Relaxed structures from a DFT study of AlH3I adsorbed on Al-terminated Al3Ti(110)

They can include metastable forms and reference structures, such as a clean host or a free molecule. Learned potentials proposed many of the starting structures, and made any amorphous part.

A slab (Al67H3ITi18), relaxed in rev-vdW-DF2 with the first 48 atoms held:
89
Lattice="10.842 0 0 -2.7105 12.9145 0 0 0 25" pbc="T T F"
Al 1.355 2.152 6
Al 4.066 2.152 6
Al 6.776 2.152 6
Al 9.487 2.152 6
Al -1.355 6.457 6
Al 1.355 6.457 6
Al 4.066 6.457 6
Al 6.776 6.457 6
Al -1.355 10.762 6
Al 1.355 10.762 6
Al 4.066 10.762 6
Al 6.776 10.762 6
Al 0 0 7.355
Ti 2.711 0 7.355
Al 5.421 0 7.355
Ti 8.132 0 7.355
Ti 0 4.305 7.355
Al 2.71 4.305 7.355
Ti 5.421 4.305 7.355
Al 8.132 4.305 7.355
Al 0 8.61 7.355
Ti 2.711 8.61 7.355
Al 5.421 8.61 7.355
Ti 8.131 8.61 7.355
Al 1.355 2.152 8.71
Al 4.066 2.152 8.71
Al 6.776 2.152 8.71
Al 9.487 2.152 8.71
Al -1.355 6.457 8.71
Al 1.355 6.457 8.71
Al 4.066 6.457 8.71
Al 6.776 6.457 8.71
Al -1.355 10.762 8.71
Al 1.355 10.762 8.71
Al 4.066 10.762 8.71
Al 6.776 10.762 8.71
Ti 0 0 10.066
Al 2.711 0 10.066
Ti 5.421 0 10.066
Al 8.132 0 10.066
Al 0 4.305 10.066
Ti 2.71 4.305 10.066
Al 5.421 4.305 10.066
Ti 8.132 4.305 10.066
Ti 0 8.61 10.066
Al 2.711 8.61 10.066
Ti 5.421 8.61 10.066
Al 8.131 8.61 10.066
Al 1.353 2.148 11.408
Al 4.069 2.145 11.427
Al 6.781 2.161 11.391
Al 9.483 2.157 11.384
Al -1.355 6.462 11.414
Al 1.355 6.457 11.416
Al 4.067 6.452 11.414
Al 6.778 6.458 11.414
Al -1.357 10.771 11.431
Al 1.361 10.764 11.395
Al 4.071 10.758 11.38
Al 6.774 10.758 11.388
Ti 0.012 12.91 12.66
Ti 8.128 0.001 12.754
Ti -0.009 4.291 12.792
Ti 5.426 4.292 12.79
Ti 2.716 8.621 12.779
Ti 8.127 8.633 12.804
Al 5.428 0.009 12.907
Al 8.126 12.912 12.867
Al 8.129 4.324 12.966
Al 5.421 8.589 12.969
Al 2.709 4.224 13.079
Al 0.001 8.68 13.072
Al 6.783 2.147 14.037
Al 9.449 2.15 14.025
Al 4.084 10.764 14.021
Al 6.754 10.77 14.032
Al 1.29 2.082 14.15
Al 4.053 6.449 14.065
Al -1.351 6.461 14.068
Al 1.355 6.46 14.064
Al 6.771 6.458 14.073
Al 1.388 10.817 14.118
Al 4.091 2.086 14.185
Al -1.387 10.887 14.199
Al 2.614 0.109 15.374
H 1.432 1.348 15.806
H 3.812 1.491 15.785
H -1.339 11.717 15.752
I 1.538 11.442 16.901

A slab (Al67H3ITi18), relaxed in rev-vdW-DF2 with the first 48 atoms held:
89
Lattice="10.842 0 0 -2.7105 12.9145 0 0 0 25" pbc="T T F"
Al 1.355 2.152 6
Al 4.066 2.152 6
Al 6.776 2.152 6
Al 9.487 2.152 6
Al -1.355 6.457 6
Al 1.355 6.457 6
Al 4.066 6.457 6
Al 6.776 6.457 6
Al -1.355 10.762 6
Al 1.355 10.762 6
Al 4.066 10.762 6
Al 6.776 10.762 6
Al 0 0 7.355
Ti 2.711 0 7.355
Al 5.421 0 7.355
Ti 8.132 0 7.355
Ti 0 4.305 7.355
Al 2.71 4.305 7.355
Ti 5.421 4.305 7.355
Al 8.132 4.305 7.355
Al 0 8.61 7.355
Ti 2.711 8.61 7.355
Al 5.421 8.61 7.355
Ti 8.131 8.61 7.355
Al 1.355 2.152 8.71
Al 4.066 2.152 8.71
Al 6.776 2.152 8.71
Al 9.487 2.152 8.71
Al -1.355 6.457 8.71
Al 1.355 6.457 8.71
Al 4.066 6.457 8.71
Al 6.776 6.457 8.71
Al -1.355 10.762 8.71
Al 1.355 10.762 8.71
Al 4.066 10.762 8.71
Al 6.776 10.762 8.71
Ti 0 0 10.066
Al 2.711 0 10.066
Ti 5.421 0 10.066
Al 8.132 0 10.066
Al 0 4.305 10.066
Ti 2.71 4.305 10.066
Al 5.421 4.305 10.066
Ti 8.132 4.305 10.066
Ti 0 8.61 10.066
Al 2.711 8.61 10.066
Ti 5.421 8.61 10.066
Al 8.131 8.61 10.066
Al 1.352 2.145 11.403
Al 4.07 2.151 11.418
Al 6.782 2.169 11.388
Al 9.487 2.154 11.387
Al 1.356 6.456 11.41
Al 4.067 6.457 11.41
Al 6.772 6.464 11.41
Al 9.484 6.46 11.408
Al -1.357 10.756 11.393
Al 1.362 10.758 11.385
Al 4.07 10.757 11.402
Al 6.78 10.763 11.41
Ti 8.135 0.004 12.78
Ti -0.015 4.313 12.768
Ti 5.429 4.316 12.774
Ti 2.711 8.608 12.782
Ti 8.122 8.613 12.783
Ti 0.03 12.899 12.805
Al 5.465 0.064 12.852
Al 8.128 4.337 12.948
Al 0.004 0.021 12.961
Al 2.709 4.297 12.997
Al -0.022 8.572 12.955
Al 5.416 8.613 12.972
Al 6.795 2.179 14.034
Al 9.445 2.168 14.024
Al 1.356 10.649 14.025
Al 4.062 10.779 14.05
Al 1.263 2.25 14.119
Al 1.351 6.449 14.07
Al 9.483 6.45 14.071
Al 4.062 6.463 14.064
Al 6.768 6.459 14.066
Al -1.384 10.737 14.055
Al 6.769 10.763 14.064
Al 4.13 2.249 14.155
H 1.196 12.569 14.216
Al 2.586 0.476 15.439
H 3.888 1.61 15.812
H 1.443 1.744 15.826
I -0.191 11.613 17.29

A slab (Al67H3ITi18), relaxed in rev-vdW-DF2 with the first 48 atoms held:
89
Lattice="10.842 0 0 -2.7105 12.9145 0 0 0 25" pbc="T T F"
Al 1.355 2.152 6
Al 4.066 2.152 6
Al 6.776 2.152 6
Al 9.487 2.152 6
Al -1.355 6.457 6
Al 1.355 6.457 6
Al 4.066 6.457 6
Al 6.776 6.457 6
Al -1.355 10.762 6
Al 1.355 10.762 6
Al 4.066 10.762 6
Al 6.776 10.762 6
Al 0 0 7.355
Ti 2.711 0 7.355
Al 5.421 0 7.355
Ti 8.132 0 7.355
Ti 0 4.305 7.355
Al 2.71 4.305 7.355
Ti 5.421 4.305 7.355
Al 8.132 4.305 7.355
Al 0 8.61 7.355
Ti 2.711 8.61 7.355
Al 5.421 8.61 7.355
Ti 8.131 8.61 7.355
Al 1.355 2.152 8.71
Al 4.066 2.152 8.71
Al 6.776 2.152 8.71
Al 9.487 2.152 8.71
Al -1.355 6.457 8.71
Al 1.355 6.457 8.71
Al 4.066 6.457 8.71
Al 6.776 6.457 8.71
Al -1.355 10.762 8.71
Al 1.355 10.762 8.71
Al 4.066 10.762 8.71
Al 6.776 10.762 8.71
Ti 0 0 10.066
Al 2.711 0 10.066
Ti 5.421 0 10.066
Al 8.132 0 10.066
Al 0 4.305 10.066
Ti 2.71 4.305 10.066
Al 5.421 4.305 10.066
Ti 8.132 4.305 10.066
Ti 0 8.61 10.066
Al 2.711 8.61 10.066
Ti 5.421 8.61 10.066
Al 8.131 8.61 10.066
Al 1.351 2.144 11.402
Al 4.069 2.151 11.418
Al 6.781 2.168 11.389
Al 9.487 2.153 11.387
Al 1.355 6.456 11.41
Al 4.067 6.457 11.41
Al 6.772 6.463 11.41
Al 9.483 6.46 11.408
Al -1.357 10.756 11.395
Al 1.363 10.76 11.383
Al 4.07 10.757 11.402
Al 6.78 10.763 11.41
Ti 8.136 0.004 12.78
Ti -0.016 4.313 12.766
Ti 5.428 4.315 12.775
Ti 2.71 8.606 12.781
Ti 8.12 8.613 12.783
Ti 0.029 12.899 12.808
Al 5.463 0.064 12.854
Al 8.127 4.336 12.948
Al 0.006 0.018 12.966
Al 2.71 4.297 12.996
Al -0.023 8.573 12.957
Al 5.415 8.612 12.972
Al 6.794 2.179 14.035
Al 9.443 2.168 14.023
Al 1.358 10.652 14.016
Al 4.061 10.779 14.05
Al 1.261 2.257 14.116
Al 1.35 6.449 14.069
Al 9.482 6.45 14.07
Al 4.061 6.463 14.064
Al 6.767 6.459 14.066
Al -1.387 10.732 14.065
Al 6.767 10.762 14.063
Al 4.129 2.243 14.154
H 1.148 12.557 14.253
Al 2.57 0.486 15.443
H 3.881 1.6 15.821
H 1.436 1.762 15.823
I -0.34 11.593 17.259

A slab (Al67H3ITi18), relaxed in rev-vdW-DF2 with the first 48 atoms held:
89
Lattice="10.842 0 0 -2.7105 12.9145 0 0 0 25" pbc="T T F"
Al 1.355 2.152 6
Al 4.066 2.152 6
Al 6.776 2.152 6
Al 9.487 2.152 6
Al -1.355 6.457 6
Al 1.355 6.457 6
Al 4.066 6.457 6
Al 6.776 6.457 6
Al -1.355 10.762 6
Al 1.355 10.762 6
Al 4.066 10.762 6
Al 6.776 10.762 6
Al 0 0 7.355
Ti 2.711 0 7.355
Al 5.421 0 7.355
Ti 8.132 0 7.355
Ti 0 4.305 7.355
Al 2.71 4.305 7.355
Ti 5.421 4.305 7.355
Al 8.132 4.305 7.355
Al 0 8.61 7.355
Ti 2.711 8.61 7.355
Al 5.421 8.61 7.355
Ti 8.131 8.61 7.355
Al 1.355 2.152 8.71
Al 4.066 2.152 8.71
Al 6.776 2.152 8.71
Al 9.487 2.152 8.71
Al -1.355 6.457 8.71
Al 1.355 6.457 8.71
Al 4.066 6.457 8.71
Al 6.776 6.457 8.71
Al -1.355 10.762 8.71
Al 1.355 10.762 8.71
Al 4.066 10.762 8.71
Al 6.776 10.762 8.71
Ti 0 0 10.066
Al 2.711 0 10.066
Ti 5.421 0 10.066
Al 8.132 0 10.066
Al 0 4.305 10.066
Ti 2.71 4.305 10.066
Al 5.421 4.305 10.066
Ti 8.132 4.305 10.066
Ti 0 8.61 10.066
Al 2.711 8.61 10.066
Ti 5.421 8.61 10.066
Al 8.131 8.61 10.066
Al 4.064 2.146 11.394
Al 9.491 2.147 11.402
Al 1.359 2.153 11.41
Al 6.784 2.15 11.383
Al 4.062 6.449 11.402
Al -1.35 6.473 11.389
Al 1.355 6.458 11.387
Al 6.78 6.456 11.418
Al -1.36 10.768 11.41
Al 1.352 10.765 11.408
Al 4.066 10.761 11.41
Al 6.777 10.762 11.41
Ti 2.7 0.003 12.783
Ti 0.004 4.309 12.78
Ti 5.45 4.29 12.808
Ti 2.695 8.618 12.767
Ti 8.139 8.62 12.774
Ti 5.421 12.911 12.782
Al 8.173 4.369 12.854
Al -0.004 8.641 12.948
Al 10.837 0.002 12.972
Al 2.716 4.324 12.966
Al 5.42 8.602 12.996
Al 2.688 12.878 12.956
Al 6.779 2.042 14.018
Al 9.482 2.169 14.05
Al -1.337 6.483 14.035
Al 1.312 6.473 14.023
Al 4.034 2.123 14.062
Al 1.346 2.152 14.063
Al 3.971 6.561 14.116
Al -1.364 10.764 14.066
Al 1.35 10.755 14.07
Al 4.061 10.754 14.07
Al 6.772 10.768 14.065
Al 6.84 6.549 14.154
H 6.571 3.95 14.251
Al 5.282 4.791 15.444
H 6.591 5.909 15.82
H 4.146 6.065 15.824
I 5.109 2.991 17.267

A slab (Al67H3ITi18), relaxed in rev-vdW-DF2 with the first 48 atoms held:
89
Lattice="10.842 0 0 -2.7105 12.9145 0 0 0 25" pbc="T T F"
Al 1.355 2.152 6
Al 4.066 2.152 6
Al 6.776 2.152 6
Al 9.487 2.152 6
Al -1.355 6.457 6
Al 1.355 6.457 6
Al 4.066 6.457 6
Al 6.776 6.457 6
Al -1.355 10.762 6
Al 1.355 10.762 6
Al 4.066 10.762 6
Al 6.776 10.762 6
Al 0 0 7.355
Ti 2.711 0 7.355
Al 5.421 0 7.355
Ti 8.132 0 7.355
Ti 0 4.305 7.355
Al 2.71 4.305 7.355
Ti 5.421 4.305 7.355
Al 8.132 4.305 7.355
Al 0 8.61 7.355
Ti 2.711 8.61 7.355
Al 5.421 8.61 7.355
Ti 8.131 8.61 7.355
Al 1.355 2.152 8.71
Al 4.066 2.152 8.71
Al 6.776 2.152 8.71
Al 9.487 2.152 8.71
Al -1.355 6.457 8.71
Al 1.355 6.457 8.71
Al 4.066 6.457 8.71
Al 6.776 6.457 8.71
Al -1.355 10.762 8.71
Al 1.355 10.762 8.71
Al 4.066 10.762 8.71
Al 6.776 10.762 8.71
Ti 0 0 10.066
Al 2.711 0 10.066
Ti 5.421 0 10.066
Al 8.132 0 10.066
Al 0 4.305 10.066
Ti 2.71 4.305 10.066
Al 5.421 4.305 10.066
Ti 8.132 4.305 10.066
Ti 0 8.61 10.066
Al 2.711 8.61 10.066
Ti 5.421 8.61 10.066
Al 8.131 8.61 10.066
Al 6.771 2.15 11.415
Al 1.356 2.155 11.41
Al 4.064 2.154 11.413
Al 9.481 2.154 11.419
Al -1.342 6.448 11.389
Al 1.373 6.433 11.403
Al 4.078 6.46 11.386
Al 6.786 6.466 11.424
Al -1.346 10.775 11.383
Al 1.364 10.774 11.401
Al 4.069 10.762 11.385
Al 6.781 10.752 11.423
Ti 8.197 8.62 12.748
Ti 0.004 4.296 12.785
Ti 5.416 4.32 12.795
Al 0.073 8.561 12.819
Ti 2.723 8.609 12.78
Ti 0.003 12.909 12.784
Ti 5.411 12.899 12.792
Al 5.447 8.61 12.907
Al 5.416 0.011 12.964
Al 10.825 0.039 12.974
Al 2.709 4.288 12.963
Al 8.131 4.29 13.004
Al -1.334 6.414 14.031
Al 4.034 6.452 14.027
H -1.328 8.954 14.014
Al 4.036 10.765 14.025
Al -1.347 10.856 14.039
Al 6.778 2.145 14.075
Al 9.479 2.149 14.084
Al 1.356 2.156 14.074
Al 4.07 2.155 14.07
Al 1.348 6.46 14.063
Al 1.354 10.745 14.053
Al 6.748 6.435 14.177
Al 6.742 10.794 14.177
Al 7.658 8.6 15.393
H 6.672 7.218 15.821
H 6.67 9.999 15.802
I -1.338 8.704 17.172
